Relaxed structures: amorphous Zr53Mg47 oxynitride with 50% N

A learned potential made each cell by melting and quenching, and DFT then relaxed it at 0 K.

A cell of the glass, with its volume free (Mg22N28O28Zr24), relaxed in r2SCAN+rVV10:
102
Lattice="10.9935 0 0 0 10.9935 0 0 0 10.9935" pbc="T T T"
Zr 6.004 4.194 0.062
O 9.511 4.436 0.353
O 2.109 1.414 0.453
O 4.516 5.706 0.477
Mg 9.113 9.192 0.616
N 1.364 4.561 0.781
Mg 7.063 0.894 0.86
O 5.108 1.079 1.133
N 9.896 7.133 1.186
O 7.304 9.867 1.226
Zr 8.333 5.871 1.399
Mg 0.743 10.975 1.38
Mg 9.933 2.964 1.58
O 2.288 9.705 1.741
Mg 3.895 10.827 1.995
N 6.113 3.972 2.121
Mg 1.966 2.458 2.191
N 10.163 9.936 2.171
Mg 5.045 5.84 2.348
N 8.467 1.679 2.355
N 6.786 6.971 2.481
Zr 1.537 5.543 2.568
Mg 4.983 2.209 2.756
O 9.208 4.521 2.876
Zr 6.678 8.967 2.9
O 0.511 1.276 2.963
Mg 2.847 8.329 3.019
Zr 10.231 8.082 3.06
O 4.729 9.386 3.113
O 3.324 1.296 3.247
N 3.308 6.341 3.218
Zr 7.525 3.184 3.43
Zr 9.524 0.352 3.475
N 1.747 3.935 3.772
Mg 1.896 0.136 4.04
N 0.577 6.832 3.96
O 7.77 10.276 4.216
O 8.844 7.244 4.372
N 6.07 2.12 4.49
Mg 9.884 5.466 4.475
Mg 7.081 6.375 4.46
N 2.33 9.252 4.758
O 10.281 9.433 4.903
O 7.672 4.565 5.077
Zr 2.819 5.415 5.193
O 9.991 1.563 5.261
Zr 0.878 2.873 5.281
Zr 4.387 9.159 5.326
N 6.357 8.099 5.371
Mg 6.617 0.42 5.528
Mg 4.017 1.608 5.623
O 1.966 1.161 5.691
Mg 6.016 3.712 5.809
Zr 0.864 8.249 5.802
Zr 8.487 8.803 5.86
O 10.453 4.334 5.952
N 4.671 5.271 6.004
N 4.761 10.793 6.318
N 2.21 3.807 6.524
O 1.777 6.504 6.594
Mg 8.692 4.455 6.863
O 8.018 10.697 6.954
Zr 5.66 6.876 7.083
O 4.045 8.256 7.107
Zr 9.478 1.215 7.152
N 5.02 2.65 7.172
Mg 1.751 10.955 7.168
O 7.462 5.901 7.338
N 9.661 8.023 7.31
Mg 0.574 4.656 7.642
N 1.543 8.982 7.595
Zr 3.827 4.144 7.845
N 8.124 2.67 7.87
N 10.884 0.131 8.101
O 10.896 2.701 8.388
Zr 4.36 10.075 8.429
Zr 2.503 7.287 8.513
Zr 6.204 2.098 8.699
N 4.436 6.074 8.716
N 6.49 8.092 8.655
O 2.835 0.505 8.848
Zr 8.355 6.913 8.848
Zr 10.824 9.122 8.814
Mg 7.406 9.891 8.82
N 9.86 5.253 8.853
O 1.892 5.177 9.075
N 5.866 0.176 9.292
Zr 9.253 3.332 9.621
Zr 0.8 1.223 9.696
O 8.89 8.931 9.735
N 4.518 3.275 9.845
N 0.921 7.603 9.93
N 3.744 8.619 9.894
Zr 5.291 7.218 10.151
Mg 3.902 1.404 10.529
O 7.328 2.64 10.527
Zr 0.149 5.767 10.522
N 7.222 5.88 10.534
O 0.526 10.321 10.532
Mg 3.048 4.684 10.632
O 10.292 1.938 10.86
Mg 2.035 9.035 10.915

A cell of the glass, with its volume free (Mg21N28O27Zr24), relaxed in r2SCAN+rVV10:
100
Lattice="11.0281 0 0 0 11.0281 0 0 0 11.0281" pbc="T T T"
O 2.435 10.077 0.006
Mg 3.51 0.818 0.089
Mg 8.083 4.492 0.2
O 7.689 7.823 0.203
O 3.889 7.517 0.305
Mg 8.392 0.811 0.419
N 9.992 5.348 0.366
Zr 9.62 7.386 0.4
O 10.323 0.236 0.49
Mg 5.48 2.895 0.594
O 4.518 4.683 0.616
O 0.53 8.366 0.654
O 7.508 2.603 1
Mg 6.351 9.013 1
Mg 2.385 8.038 1.498
N 1.365 4.301 1.588
O 4.234 1.741 1.747
O 7.535 10.475 1.671
O 7.095 5.138 1.926
Zr 0.457 10.353 1.852
Zr 4.956 6.073 2.088
Zr 2.374 2.712 2.358
Zr 10.74 5.081 2.424
O 5.89 7.833 2.437
O 9.612 7.283 2.477
O 3.033 6.552 2.569
N 1.273 1.008 2.752
Zr 7.9 3.351 2.941
O 1.752 9.124 2.97
Mg 7.776 6.791 3.118
N 9.982 3.334 3.152
Mg 5.174 1.117 3.396
Zr 8.068 10.224 3.532
N 10.205 10.232 3.479
Mg 0.06 8.018 3.742
Zr 10.498 1.463 3.916
O 8.428 1.261 4.006
N 6.24 2.804 4.048
N 0.499 6.021 4.11
Mg 2.238 10.677 4.14
N 4.956 5.851 4.192
N 2.528 3.515 4.32
Zr 2.552 5.616 4.354
Mg 5.414 7.908 4.355
N 8.171 5.192 4.489
O 7.389 8.447 4.509
O 6.338 10.889 4.457
O 3.759 0.709 4.795
Zr 6.278 4.672 5.154
Mg 3.812 2.52 5.543
Zr 9.917 5.808 5.497
Mg 10.583 10.004 5.526
O 10.21 7.924 5.594
N 0.144 1.269 5.814
Zr 6.978 1.534 5.756
Mg 1.129 3.083 5.898
O 4.674 8.742 5.944
N 1.579 9.762 5.85
N 2.619 6.332 6.297
Mg 4.388 10.676 6.332
O 5.494 2.956 6.459
Zr 6.939 9.425 6.451
N 8.859 10.299 6.558
O 11.025 4.419 6.663
Zr 2.682 8.38 6.864
O 6.212 5.457 7.014
N 6.132 0.19 7.124
Zr 1.59 0.339 7.198
O 2.563 2.282 7.165
N 8.244 2.449 7.199
Mg 4.378 6.019 7.26
N 9.404 6.12 7.571
Zr 9.547 8.122 7.634
Mg 1.093 5.859 7.699
Zr 9.271 0.715 7.991
N 7.449 8.235 7.963
N 3.15 10.163 8.109
Zr 9.337 3.938 8.159
O 0.992 7.886 8.183
Mg 7.421 6.271 8.282
Zr 6.108 3.497 8.403
N 0.188 10.984 8.631
N 4.405 4.6 8.745
O 3.913 7.368 8.66
Zr 3.136 2.954 9.046
Mg 6.045 0.426 9.13
N 7.621 4.502 9.296
N 1.822 4.977 9.434
N 10.305 2.773 9.47
O 8.046 0.242 9.557
N 5.001 2.115 9.697
N 9.789 8.629 9.656
Zr 0.662 9.219 9.688
Mg 7.701 9.206 9.746
Zr 3.94 9.11 9.83
Zr 3.569 5.819 10.107
Mg 0.342 1.223 10.217
N 5.614 9.922 10.375
N 2.045 2.254 10.665
Zr 0.581 4.007 10.681

A cell of the glass, with its volume free (Mg20N26O27Zr23), relaxed in r2SCAN+rVV10:
96
Lattice="10.9338 0 0 0 10.9338 0 0 0 10.9338" pbc="T T T"
O 7.846 2.777 0.066
Mg 9.791 3.048 0.095
Zr 7.02 4.585 0.078
N 4.93 4.599 0.206
N 2.297 3.109 0.314
N 1.842 10.439 0.326
Zr 10.634 10.77 0.321
Mg 7.898 0.92 0.497
Zr 9.216 7.765 0.703
Zr 0.989 4.832 0.765
Zr 1.452 8.262 0.953
Mg 5.834 9.579 0.964
Zr 3.131 1.036 1.095
O 5.148 7.633 1.084
N 8.044 5.938 1.294
O 9.537 0.904 1.734
N 0.01 6.657 1.675
N 7.639 8.706 1.843
N 10.516 3.778 1.866
O 10.241 9.349 2.005
O 7.023 0.402 2.102
Mg 4.313 4.183 2.141
N 4.348 10.517 2.142
Zr 6.574 7.114 2.563
N 3.968 2.276 2.68
Zr 9.561 5.354 2.808
O 2.281 8.169 2.759
Mg 9.492 2.33 2.992
Zr 8.669 10.212 2.972
Zr 5.385 0.898 3.182
O 2.827 5.019 3.332
O 5.71 5.106 3.361
Mg 1.404 6.634 3.451
Mg 3.723 9.163 3.52
Mg 2.726 3.096 4.039
O 8.02 6.525 4.026
N 5.233 7.838 4.103
N 8.836 3.852 4.163
N 8.975 0.968 4.648
N 10.672 6.152 4.56
Zr 4.255 6.163 4.662
O 8.333 9.152 4.795
Zr 7.174 4.759 5.012
N 5.61 0.081 5.126
O 2.851 9.967 5.252
Mg 6.362 9.027 5.366
Zr 9.268 7.348 5.492
O 10.895 8.849 5.468
N 2.446 6.77 5.576
N 3.216 2.318 5.795
Zr 9.451 2.704 5.821
O 0.485 3.48 5.822
Mg 9.856 10.446 5.844
Mg 7.17 0.99 5.95
Zr 0.891 5.474 6.046
O 7.222 2.959 6.057
Zr 3.931 0.472 6.194
N 5.327 5.298 6.215
Zr 1.726 8.612 6.237
N 8.249 5.858 6.623
O 10.691 1.054 6.843
Mg 1.453 2.079 6.808
Mg 4.153 3.722 6.986
N 6.547 8.424 7.301
N 0.104 6.595 7.556
Zr 6.375 6.375 7.663
O 9.412 9.765 7.676
O 9.14 3.009 7.916
O 7.321 0.857 7.994
Mg 7.116 3.062 8.052
O 1.545 9.245 8.111
O 4.087 10.602 8.063
O 5.185 2.636 8.31
O 2.848 4.479 8.444
Zr 9.428 0.92 8.53
O 2.283 1.751 8.55
Mg 4.941 8.933 8.469
Zr 9.305 5.557 8.598
Mg 10.68 8.457 8.619
O 4.695 7.059 8.863
Zr 7.809 9.193 8.878
Mg 5.536 0.707 9.032
Mg 1.521 5.86 9.008
N 7.253 4.968 9.067
Mg 2.314 10.795 9.137
Mg 1.052 2.835 9.543
N 8.736 7.418 9.467
Zr 3.81 3.216 9.843
N 10.863 4.649 9.908
O 6.01 9.805 9.916
N 10.634 1.504 10.025
N 8.786 10.506 10.211
O 10.848 8.676 10.549
O 4.46 1.341 10.582
Zr 4.246 6.504 10.687
N 2.239 6.623 10.822

A cell of the glass, with its volume free (Mg22N28O28Zr24), relaxed in r2SCAN+rVV10:
102
Lattice="11.0019 0 0 0 11.0019 0 0 0 11.0019" pbc="T T T"
Zr 3.835 7.894 0.097
Zr 10.211 7.867 0.143
Zr 0.954 10.43 0.084
N 3.014 9.793 0.321
N 6.567 0.87 0.364
O 3.722 1.559 0.557
Zr 5.474 2.692 0.633
O 9.918 10.485 0.958
N 9.856 2.266 1.144
O 10.886 5.834 1.188
O 7.27 3.589 1.271
Mg 7.434 8.172 1.301
O 4.618 4.462 1.425
O 0.837 8.47 1.423
Mg 9.457 4.291 1.459
Mg 7.965 1.809 1.633
O 1.992 3.332 1.81
N 3.59 7.534 2.126
O 9.335 7.764 2.115
Mg 5.938 0.041 2.25
N 1.432 0.35 2.286
N 6.788 6.556 2.257
Zr 2.6 9.519 2.489
Zr 3.158 1.672 2.617
Zr 10.437 0.717 2.688
O 6.645 9.285 2.708
O 5.354 2.015 2.837
Zr 6.445 4.728 2.791
Zr 0.302 7.143 2.9
Zr 3.22 4.91 2.999
O 4.095 10.747 2.977
O 7.673 0.702 3.227
O 8.774 4.808 3.259
Zr 5.323 7.629 3.284
Mg 8.484 6.742 3.546
Mg 0.959 3.522 3.57
N 1.484 5.667 3.936
O 1.518 8.586 4.004
N 4.838 5.623 4.056
N 10.471 2.363 4.216
N 3.023 3.104 4.162
Zr 7.854 9.73 4.357
N 9.914 10.334 4.422
O 6.8 3.69 4.66
O 10.323 7.293 4.729
Zr 6.397 1.626 4.792
Zr 8.926 3.62 4.967
Mg 2.725 7.342 5.021
N 7.475 7.731 4.993
N 4.511 8.302 5.129
Mg 4.787 4.086 5.488
Zr 0.297 9.263 5.635
Mg 10.055 0.998 5.688
Mg 2.922 1.765 5.67
Mg 0.334 5.743 5.682
N 6.514 10.643 5.666
O 2.778 10.83 5.94
O 8.226 1.81 5.962
N 4.949 2.097 6.188
N 9.543 4.987 6.266
Zr 5.931 7.046 6.277
Mg 8.925 7.117 6.352
Zr 4.567 9.921 6.378
O 1.844 8.044 6.668
O 0.152 10.943 6.932
N 4.954 5.329 7.097
O 10.166 8.443 7.161
Mg 7.474 0.49 7.343
O 2.39 2.362 7.449
O 0.988 5.593 7.503
N 5.236 8.421 7.761
N 7.529 6.55 7.912
Mg 1.723 0.54 7.987
Zr 4.383 2.043 8.127
Mg 1.542 3.882 8.279
Mg 3.916 6.735 8.271
Zr 9.529 4.923 8.394
Mg 10.086 10.093 8.385
Zr 0.97 7.483 8.454
O 3.546 0.153 8.648
O 5.931 0.706 8.557
Zr 6.349 4.891 8.634
N 8.771 0.538 9.018
N 8.068 3.676 8.975
Zr 6.569 7.9 9.288
N 10.86 3.775 9.424
Mg 7.169 1.921 9.497
O 10.419 6.496 9.615
N 5.276 3.239 9.663
N 0.218 9.062 9.733
N 2.494 6.91 9.757
N 0.909 1.063 9.912
N 5.389 6.345 9.908
Zr 10.074 2.034 10.041
O 2.453 4.068 10.004
Zr 4.705 10.819 10.366
Mg 4.046 4.911 10.506
Mg 0.915 5.252 10.545
O 8.298 8.506 10.568
Mg 8.252 10.534 10.742
N 5.609 9.078 10.81
Mg 1.976 2.498 10.989

A cell of the glass, with its volume free (Mg21N28O27Zr24), relaxed in r2SCAN+rVV10:
100
Lattice="10.9989 0 0 0 10.9989 0 0 0 10.9989" pbc="T T T"
N 3.024 2.084 0.021
O 0.436 3.646 0.32
O 8.731 3.841 0.288
Zr 2.754 0.163 0.449
N 7.531 6.843 0.438
Mg 5.658 10.74 0.352
N 10.437 6.225 0.687
O 9.979 9.043 0.735
Mg 10.546 10.936 0.72
Zr 7.922 8.736 0.833
Mg 7.929 2.202 1.302
Zr 4.635 2.605 1.305
Mg 1.762 2.832 1.42
O 3.068 8.609 1.715
N 4.298 0.517 1.783
O 6.274 9.489 1.799
N 1.169 0.19 1.945
Zr 10.209 4.466 1.891
N 5.291 6.342 1.966
O 9.299 1.024 2.325
Zr 10.566 7.59 2.346
Mg 7.39 6.228 2.379
N 3.401 3.714 2.554
Zr 4.832 8.32 2.654
N 6.415 2.153 2.752
O 0.5 2.929 3.037
N 8.592 7.805 3.043
N 8.341 4.563 3.055
Mg 2.285 9.812 3.178
N 10.835 5.808 3.354
Zr 0.134 0.906 3.461
Zr 4.348 5.345 3.505
Zr 5.371 0.481 3.609
O 0.977 8.312 3.774
O 4.12 9.807 4.019
Mg 8.324 0.623 4.083
Mg 1.961 3.731 4.076
Zr 7.081 3.468 4.178
O 2.65 5.606 4.637
Mg 9.166 5.645 4.641
N 4.96 7.373 4.575
N 6.873 10.255 4.586
N 9.841 10.289 4.643
N 1.528 0.036 4.847
Zr 8.456 8.819 4.849
O 5.418 4.38 4.922
Zr 0.812 6.338 5.079
N 4.786 1.332 5.413
N 8.012 2.144 5.488
Zr 0.515 9.387 5.621
Zr 5.432 9.097 5.705
O 9.942 7.507 5.757
N 2.374 3.032 5.901
Mg 3.497 7.141 6.009
Zr 2.82 1.067 6.104
N 10.913 4.793 6.191
N 8.028 5.089 6.273
O 1.67 7.65 6.321
Mg 4.182 3.906 6.417
Zr 6.291 1.509 6.831
Zr 8.908 3.315 6.926
N 6.971 8.092 6.938
O 4.331 5.757 7.158
Zr 6.468 6.071 7.213
N 4.048 9.135 7.198
Zr 1.076 3.562 7.383
Mg 9.88 6.21 7.408
O 0.802 9.78 7.564
O 10.55 2.305 7.938
O 4.976 2.82 7.925
O 6.347 10.886 7.909
N 2.116 1.162 8.074
O 9.278 10.492 8.184
N 7.733 2.35 8.278
Mg 8.346 8.779 8.348
Mg 2.615 10.025 8.437
Zr 0.123 0.362 8.624
Mg 3.148 6.195 8.723
O 2.242 4.402 8.829
Zr 5.316 9.044 8.893
O 10.258 4.764 8.955
O 9.569 7.405 8.998
Mg 3.325 2.584 9.126
N 7.016 5.407 9.097
Zr 7.897 0.53 9.365
Mg 6.385 3.378 9.351
N 4.619 7.211 9.738
O 1.713 7.099 9.895
Mg 10.05 3.013 10.009
Mg 0.066 8.23 10.103
N 7.188 9.588 10.068
N 3.973 10.002 10.112
Zr 8.831 5.762 10.214
O 0.956 10.24 10.188
O 9.775 1.064 10.285
Mg 0.861 5.292 10.253
O 5.266 3.953 10.837
Zr 5.718 5.959 10.815
Mg 3.136 8.115 10.831
O 6.731 1.391 10.895

A cell of the glass, with its volume free (Mg20N26O27Zr23), relaxed in r2SCAN+rVV10:
96
Lattice="10.7802 0 0 0 10.7802 0 0 0 10.7802" pbc="T T T"
O 1.831 2.995 0.376
O 9.16 4.121 0.446
Zr 8.298 0.105 0.565
Mg 6.663 8.309 0.586
N 3.962 10.552 0.779
Mg 1.869 1.089 0.915
O 6.558 6.3 1.126
N 1.744 8.196 1.092
Zr 5.122 1.379 1.158
O 9.985 9.696 1.21
O 9.404 6.978 1.511
Zr 3.206 4.13 1.587
Zr 3.679 8.711 1.609
O 7.309 1.632 1.679
Zr 0.623 6.362 1.936
N 7.335 9.59 2.188
Zr 8.861 3.251 2.326
N 3.824 2.201 2.507
O 4.855 4.594 2.725
Mg 1.021 9.55 2.695
N 2.179 5.434 2.835
Zr 8.907 8.566 2.934
N 0.918 0.773 3.026
O 10.343 4.519 2.977
O 4.733 7.444 2.991
Zr 6.427 6.065 3.137
O 7.641 4.38 3.207
O 2.956 9.549 3.387
O 0.295 7.915 3.533
Mg 7.483 0.528 3.556
Mg 2.859 0.733 3.665
O 8.915 2.001 4.029
Mg 3.791 5.879 3.985
N 7.951 7.092 4.118
Mg 1.224 4.193 4.242
Zr 4.732 3.149 4.268
Mg 9.203 5.402 4.462
Mg 4.208 8.593 4.499
N 6.171 1.657 4.719
N 9.065 9.979 4.666
Zr 10.635 0.989 4.769
N 3.159 4.134 5.194
N 5.629 5.4 5.155
Zr 1.257 7.082 5.18
Mg 7.325 8.778 5.218
O 3.513 1.348 5.398
O 0.672 2.76 5.416
N 0.225 5.471 5.638
N 5.557 9.436 5.625
N 3.262 7.22 5.72
Zr 7.711 2.514 5.974
N 8.357 4.47 6.232
Zr 5.163 0.507 6.27
Mg 2.395 2.582 6.415
Zr 7.081 6.093 6.497
Zr 9.781 9.255 6.527
N 0.676 0.022 6.601
Zr 3.866 5.407 6.736
O 0.605 8.035 6.789
N 8.149 7.939 6.866
Zr 10.359 3.898 6.956
N 9.362 2.002 7.071
Mg 4.798 8.259 7.132
N 6.513 1.566 7.488
Mg 2.089 9.496 7.478
O 4.008 3.311 7.711
N 5.436 6.388 7.914
O 4.017 9.928 7.908
Mg 0.419 6.613 8.212
N 1.062 2.866 8.346
N 2.334 5.547 8.323
O 9.359 10.09 8.327
Zr 10.755 1.051 8.391
Mg 7.858 0.592 8.563
Mg 5.593 2.78 8.739
O 9.818 4.887 8.799
Mg 8.137 8.564 8.803
O 1.821 8.293 9.037
Zr 2.79 3.644 9.251
O 9.966 7.721 9.449
Mg 8.448 3.313 9.499
O 6.743 4.185 9.476
Mg 4.788 9.863 9.728
O 7.481 7.104 9.837
O 1.081 0.13 10.044
N 9.172 1.494 10.011
Zr 5.763 5.848 9.969
N 6.971 10.021 10.011
Zr 2.599 6.662 10.062
O 4.529 2.351 10.331
Mg 0.183 3.788 10.315
Zr 0.471 9.05 10.424
Zr 9.129 6.129 10.503
N 3.863 5.078 10.641
O 4.612 7.916 10.609
N 0.79 5.791 10.775
